Relaxed structures: Fm-3m NaBr(100) on R-3m RbDyO2(10-11)

8 cells of NaBr(100) on 6 of RbDyO2(10-11), with [01-1] along [2-31-1]; the film is strained by +0.9% and −2.6% in the plane and +0.6% along its normal. The learned potential PET-MAD placed the film on the substrate, for up to three pairs of terminations. DFT then relaxed up to 6 Å on each side of the interface, with the rest of the substrate held and the rest of the film rigid, and the same atoms of each slab alone.

The interface (56 Br, 42 Dy, 56 Na, 84 O and 42 Rb atoms), relaxed in r2SCAN+rVV10:
280
Lattice="-5.1997 -6.5528 0 10.3993 -13.1056 0 0 0 56" pbc="T T F"
Rb 5.204 -15.131 6.754
Rb -3.462 -8.578 6.754
Rb 3.471 -8.578 6.754
O 3.528 -13.873 8.418
O 6.876 -13.906 8.446
O -1.79 -7.353 8.446
O 5.143 -7.353 8.446
O 1.795 -7.32 8.418
O 0.061 -0.767 8.418
Dy 1.73 -12.909 9.308
Dy 8.663 -12.909 9.308
Dy -0.003 -6.357 9.308
Dy 5.204 -12.806 9.389
Dy -3.462 -6.254 9.389
Dy 3.47 -6.253 9.389
O 5.175 -18.054 10.093
O 0.026 -11.519 10.107
O 3.442 -11.501 10.093
O 6.959 -11.519 10.107
O -1.707 -4.966 10.107
O 1.709 -4.948 10.093
Rb 3.457 -15.894 10.424
Rb 1.724 -9.341 10.424
Rb -0.009 -2.788 10.424
Rb 6.939 -15.879 10.475
Rb -1.727 -9.326 10.475
Rb 5.206 -9.326 10.475
O 1.737 -13.639 11.377
O 5.198 -13.614 11.411
O 8.67 -13.639 11.377
O -3.468 -7.061 11.411
O 0.004 -7.086 11.377
O 3.465 -7.061 11.411
Dy 5.19 -18.864 12.223
Dy 0.009 -12.313 12.228
Dy 3.457 -12.311 12.223
Dy 6.942 -12.313 12.228
Dy -1.724 -5.76 12.228
Dy 1.724 -5.758 12.223
O 1.733 -11.065 13.049
O 5.199 -11.066 13.041
O 8.666 -11.065 13.049
O -3.467 -4.513 13.041
O 0 -4.512 13.049
O 3.466 -4.513 13.041
Rb 5.2 -15.398 13.694
Rb 0 -8.845 13.694
Rb 3.466 -8.845 13.694
Rb 6.933 -8.845 13.694
Rb -1.733 -2.292 13.694
Rb 1.733 -2.292 13.694
O 3.466 -13.176 14.363
O 6.933 -13.176 14.363
O -1.733 -6.623 14.363
O 1.733 -6.623 14.363
O 5.2 -6.623 14.363
O 0 -0.07 14.363
Dy 1.733 -11.892 15.177
Dy 5.2 -11.892 15.177
Dy 8.666 -11.892 15.177
Dy -3.466 -5.339 15.177
Dy 0 -5.339 15.177
Dy 3.466 -5.339 15.177
O 5.2 -17.161 15.992
O 0 -10.608 15.992
O 3.466 -10.608 15.992
O 6.933 -10.608 15.992
O -1.733 -4.056 15.992
O 1.733 -4.056 15.992
Rb 3.466 -14.939 16.661
Rb 6.933 -14.939 16.661
Rb -1.733 -8.387 16.661
Rb 1.733 -8.387 16.661
Rb 5.2 -8.387 16.661
Rb 0 -1.834 16.661
O 1.733 -12.717 17.33
O 5.2 -12.717 17.33
O 8.666 -12.717 17.33
O -3.466 -6.165 17.33
O 0 -6.165 17.33
O 3.466 -6.165 17.33
Dy 5.2 -17.987 18.144
Dy 0 -11.434 18.144
Dy 3.466 -11.434 18.144
Dy 6.933 -11.434 18.144
Dy -1.733 -4.881 18.144
Dy 1.733 -4.881 18.144
O 3.466 -16.703 18.958
O 6.933 -16.703 18.958
O -1.733 -10.15 18.958
O 1.733 -10.15 18.958
O 5.2 -10.15 18.958
O 0 -3.597 18.958
Rb 1.733 -14.481 19.628
Rb 5.2 -14.481 19.628
Rb 8.666 -14.481 19.628
Rb -3.466 -7.928 19.628
Rb 0 -7.928 19.628
Rb 3.466 -7.928 19.628
O 5.2 -18.812 20.297
O 0 -12.259 20.297
O 3.466 -12.259 20.297
O 6.933 -12.259 20.297
O -1.733 -5.706 20.297
O 1.733 -5.706 20.297
Dy 1.733 -10.975 21.111
Dy 5.2 -10.975 21.111
Dy 8.666 -10.975 21.111
Dy -3.466 -4.423 21.111
Dy 0 -4.423 21.111
Dy 3.466 -4.423 21.111
O 5.2 -16.244 21.925
O 0 -9.692 21.925
O 3.466 -9.692 21.925
O 6.933 -9.692 21.925
O -1.733 -3.139 21.925
O 1.733 -3.139 21.925
Rb 3.466 -14.023 22.594
Rb 6.933 -14.023 22.594
Rb -1.733 -7.47 22.594
Rb 1.733 -7.47 22.594
Rb 5.2 -7.47 22.594
Rb 0 -0.917 22.594
O 1.729 -11.797 23.238
O 0.007 -5.247 23.249
O 3.473 -5.248 23.249
O 5.212 -11.805 23.258
O 8.657 -11.794 23.251
O -3.465 -5.248 23.253
Dy 3.475 -10.544 24.045
Dy 5.198 -17.08 24.066
Dy 6.94 -10.552 24.068
Dy 0 -10.548 24.052
Dy -1.731 -4.001 24.067
Dy 1.735 -3.975 24.056
O 3.465 -15.766 24.887
O 6.938 -15.807 24.902
O -1.71 -9.22 24.89
O 1.733 -9.248 24.87
O 5.196 -9.236 24.867
O 0.001 -2.694 24.881
Rb 1.79 -13.504 25.588
Rb 8.697 -13.506 25.678
Rb -3.55 -6.954 25.709
Rb 0.081 -6.954 25.659
Rb 3.421 -6.953 25.69
Rb 5.179 -13.504 25.852
O 5.158 -17.851 26.16
O 0 -11.367 26.228
O 3.471 -11.316 26.163
O -1.706 -4.849 26.224
O 1.773 -4.747 26.159
O 6.946 -11.334 26.272
Dy 6.941 -16.598 26.944
Dy -1.726 -9.971 26.93
Dy 1.75 -10.001 26.91
Dy 5.191 -9.955 26.919
Dy 0.018 -3.418 26.945
Dy 3.454 -16.453 26.956
O 6.881 -8.767 27.611
O -1.737 -2.328 27.66
O 0.052 -8.855 27.764
O 3.437 -8.853 27.806
O 1.765 -2.294 27.78
O 5.268 -15.51 27.91
Rb -1.612 -6.788 28.569
Rb 5.326 -6.77 28.564
Rb 7.25 -13.456 28.838
Na 1.727 -8.195 29.429
Na 0.925 -2.095 29.905
Br 1.061 -5.16 30.041
Na 5.103 -15.865 30.13
Br -4.365 -5.54 30.263
Br 1.63 -10.995 30.742
Br 7.594 -10.175 31.104
Br 4.946 -13.243 31.313
Na 4.54 -10.391 31.344
Br -1.807 -2.327 31.332
Na -1.3 -11.101 31.448
Br -1.677 -8.278 31.448
Na 2.119 -13.812 31.497
Br 4.271 -7.523 31.498
Na -1.612 -5.212 31.535
Na 8.851 -12.643 31.774
Br 5.401 -16.184 34.262
Na 8.326 -15.647 34.276
Br 2.118 -13.637 34.343
Na 5.096 -13.312 34.259
Br -1.117 -11.198 34.327
Na 1.79 -10.729 34.291
Br 4.727 -10.42 34.296
Na 7.674 -9.945 34.28
Na -1.438 -8.314 34.315
Br -1.708 -5.406 34.347
Br 8.05 -12.786 34.422
Br 1.454 -7.893 34.371
Na 4.341 -7.54 34.38
Br 0.846 -2.174 34.381
Na -4.56 -5.889 34.524
Na 1.196 -5.037 34.455
Br 5.723 -18.971 37.319
Na 5.398 -16.104 37.319
Br 8.323 -15.694 37.319
Na 2.148 -13.647 37.319
Br 5.073 -13.237 37.319
Na 7.998 -12.828 37.319
Na -1.102 -11.189 37.319
Br 1.823 -10.78 37.319
Na 4.748 -10.37 37.319
Br 7.673 -9.961 37.319
Br -1.427 -8.322 37.319
Na 1.498 -7.913 37.319
Br 4.423 -7.503 37.319
Na -1.752 -5.456 37.319
Br 1.173 -5.046 37.319
Na 0.848 -2.179 37.319
Na 5.723 -18.971 40.28
Br 5.398 -16.104 40.28
Na 8.323 -15.694 40.28
Br 2.148 -13.647 40.28
Na 5.073 -13.237 40.28
Br 7.998 -12.828 40.28
Br -1.102 -11.189 40.28
Na 1.823 -10.78 40.28
Br 4.748 -10.37 40.28
Na 7.673 -9.961 40.28
Na -1.427 -8.322 40.28
Br 1.498 -7.913 40.28
Na 4.423 -7.503 40.28
Br -1.752 -5.456 40.28
Na 1.173 -5.046 40.28
Br 0.848 -2.179 40.28
Br 5.723 -18.971 43.242
Na 5.398 -16.104 43.242
Br 8.323 -15.694 43.242
Na 2.148 -13.647 43.242
Br 5.073 -13.237 43.242
Na 7.998 -12.828 43.242
Na -1.102 -11.189 43.242
Br 1.823 -10.78 43.242
Na 4.748 -10.37 43.242
Br 7.673 -9.961 43.242
Br -1.427 -8.322 43.242
Na 1.498 -7.913 43.242
Br 4.423 -7.503 43.242
Na -1.752 -5.456 43.242
Br 1.173 -5.046 43.242
Na 0.848 -2.179 43.242
Na 5.734 -18.965 46.223
Br 5.399 -16.103 46.186
Na 8.333 -15.689 46.223
Br 2.15 -13.646 46.186
Na 5.084 -13.232 46.223
Br 7.999 -12.827 46.186
Br -1.1 -11.188 46.186
Na 1.834 -10.774 46.223
Br 4.75 -10.369 46.186
Na 7.684 -9.955 46.223
Na -1.416 -8.317 46.223
Br 1.5 -7.912 46.186
Na 4.434 -7.498 46.223
Br -1.75 -5.455 46.186
Na 1.184 -5.041 46.223
Br 0.85 -2.178 46.186
Na 5.402 -16.103 49.093
Na 2.152 -13.645 49.093
Na 8.002 -12.826 49.093
Na -1.098 -11.188 49.093
Na 4.752 -10.369 49.093
Na 1.502 -7.912 49.093
Na -1.748 -5.454 49.093
Na 0.852 -2.178 49.093
Br 5.726 -18.971 49.228
Br 8.326 -15.695 49.228
Br 5.076 -13.237 49.228
Br 1.826 -10.78 49.228
Br 7.676 -9.961 49.228
Br -1.424 -8.323 49.228
Br 4.426 -7.504 49.228
Br 1.176 -5.046 49.228

The strained slab of Fm-3m NaBr(100) alone (56 Br and 56 Na atoms), relaxed in r2SCAN+rVV10:
112
Lattice="-5.1997 -6.5528 0 10.3993 -13.1056 0 0 0 32" pbc="T T F"
Br 5.082 -13.262 7.063
Br 1.838 -10.805 7.056
Br 7.685 -9.986 7.059
Br -1.414 -8.346 7.062
Br 4.436 -7.527 7.059
Br -4.665 -5.891 7.052
Br 1.187 -5.072 7.057
Br -2.061 -2.614 7.06
Na 5.411 -16.131 7.191
Na 2.162 -13.671 7.197
Na 8.002 -12.854 7.209
Na -1.086 -11.214 7.199
Na 4.76 -10.394 7.193
Na 1.517 -7.939 7.188
Na -1.74 -5.48 7.203
Na 0.863 -2.204 7.191
Na 7.686 -9.983 10.048
Na -4.666 -5.888 10.047
Br 5.41 -16.128 10.096
Br 2.157 -13.671 10.097
Na 5.082 -13.261 10.057
Br 8.012 -12.85 10.096
Br -1.09 -11.214 10.095
Na 1.836 -10.803 10.051
Br 4.761 -10.395 10.095
Na -1.416 -8.346 10.052
Br 1.509 -7.936 10.096
Na 4.434 -7.527 10.053
Br -1.74 -5.479 10.096
Na 1.186 -5.068 10.05
Na -2.063 -2.612 10.051
Br 0.859 -2.203 10.095
Na 5.406 -16.128 13.039
Na 2.157 -13.671 13.039
Br 5.081 -13.261 13.039
Na 8.006 -12.851 13.039
Na -1.093 -11.213 13.039
Br 1.832 -10.804 13.039
Na 4.756 -10.394 13.039
Br 7.681 -9.985 13.039
Br -1.418 -8.346 13.039
Na 1.507 -7.937 13.039
Br 4.431 -7.527 13.039
Br -4.668 -5.889 13.039
Na -1.743 -5.48 13.039
Br 1.182 -5.07 13.039
Br -2.068 -2.613 13.039
Na 0.857 -2.203 13.039
Br 5.406 -16.128 16
Br 2.157 -13.671 16
Na 5.081 -13.261 16
Br 8.006 -12.851 16
Br -1.093 -11.213 16
Na 1.832 -10.804 16
Br 4.756 -10.394 16
Na 7.681 -9.985 16
Na -1.418 -8.346 16
Br 1.507 -7.937 16
Na 4.431 -7.527 16
Na -4.668 -5.889 16
Br -1.743 -5.48 16
Na 1.182 -5.07 16
Na -2.068 -2.613 16
Br 0.857 -2.203 16
Na 5.406 -16.128 18.962
Na 2.157 -13.671 18.962
Br 5.081 -13.261 18.962
Na 8.006 -12.851 18.962
Na -1.093 -11.213 18.962
Br 1.832 -10.804 18.962
Na 4.756 -10.394 18.962
Br 7.681 -9.985 18.962
Br -1.418 -8.346 18.962
Na 1.507 -7.937 18.962
Br 4.431 -7.527 18.962
Br -4.668 -5.889 18.962
Na -1.743 -5.48 18.962
Br 1.182 -5.07 18.962
Br -2.068 -2.613 18.962
Na 0.857 -2.203 18.962
Br 5.408 -16.127 21.905
Br 2.158 -13.67 21.905
Na 5.092 -13.255 21.942
Br 8.008 -12.851 21.905
Br -1.092 -11.212 21.905
Na 1.842 -10.798 21.942
Br 4.758 -10.393 21.905
Na 7.692 -9.979 21.942
Na -1.408 -8.341 21.942
Br 1.508 -7.936 21.905
Na 4.442 -7.522 21.942
Na -4.657 -5.884 21.942
Br -1.742 -5.479 21.905
Na 1.192 -5.064 21.942
Na -2.058 -2.607 21.942
Br 0.858 -2.202 21.905
Na 5.41 -16.127 24.813
Na 2.16 -13.669 24.813
Na 8.01 -12.85 24.813
Na -1.089 -11.212 24.813
Na 4.76 -10.393 24.813
Na 1.51 -7.936 24.813
Na -1.739 -5.478 24.813
Na 0.86 -2.202 24.813
Br 5.084 -13.261 24.948
Br 1.834 -10.804 24.948
Br 7.684 -9.985 24.948
Br -1.415 -8.347 24.948
Br 4.434 -7.528 24.948
Br -4.665 -5.889 24.948
Br 1.185 -5.07 24.948
Br -2.065 -2.613 24.948
